Relaxed point defects in GaMnFe2 (P4/mmm)

Each is one defect in a periodic cell, named by the atoms that it adds and removes. Nearby atoms may have rearranged, and its site needn't be the most stable one. Unless it was free, the lattice is the bulk crystal's, which may come from another functional.

One interstitial H atom (Fe16Ga8HMn8, net moment 64.5 μB), relaxed in r2SCAN with the lattice free:
33
Lattice="0 0 -7.8358 -7.1826 0 19.5895 0 7.1825 -19.5895" pbc="T T T"
Ga -0.001 7.18 -27.414
Ga -0.001 7.18 -23.493
Fe -0.002 5.392 -21.536
Fe -1.789 7.179 -21.536
Fe -0.002 5.383 -17.618
Fe -1.798 7.179 -17.618
Ga -0.001 3.595 -15.661
Mn -1.793 5.388 -15.659
Ga -3.586 7.18 -15.661
Ga -0.001 3.595 -11.74
Mn -1.793 5.388 -11.741
Ga -3.586 7.18 -11.74
Fe -1.789 3.596 -9.782
Fe -3.584 5.392 -9.782
Mn -1.793 1.796 -7.823
Ga -3.586 3.595 -7.822
Mn -5.385 5.388 -7.823
Fe -0.042 1.796 -5.864
Fe -1.798 3.596 -5.864
Fe -3.584 5.383 -5.864
Fe -5.385 7.139 -5.864
Mn -1.793 1.796 -3.905
Ga -3.586 3.595 -3.907
Mn -5.385 5.388 -3.905
Fe -3.545 1.796 -1.947
Fe -5.385 3.636 -1.947
Fe -3.591 1.796 1.971
Fe -5.385 3.59 1.971
Mn -5.385 1.796 3.925
H -5.385 1.796 5.889
Mn -5.385 1.796 7.854
Fe -5.385 0.003 9.807
Fe -7.178 1.796 9.807
